Relaxed structures from a DFT study of the gas-phase oxidative addition RhH(CO)3 + SiH2Cl2 → RhH2(SiHCl2)(CO)3

They can include metastable forms and fragments. Learned potentials proposed many of the starting structures.

A free molecule (3 C, 2 Cl, 3 H, 3 O, 1 Rh and 1 Si atoms, singlet), relaxed in ωB97X-D3(BJ):
13
pbc="F F F"
Rh -0.371 -0.065 -0.44
C 0.467 1.647 -1.007
O 0.929 2.643 -1.272
C 1.046 -1.313 -1.065
O 1.848 -2.051 -1.365
C -1.759 -0.309 -1.882
O -2.619 -0.463 -2.6
Cl 1.888 -1.339 2.125
Si 0.392 0.044 1.749
H -0.589 -0.179 2.827
Cl 1.23 1.886 2.192
H -1.43 0.766 0.389
H -1.032 -1.266 0.349
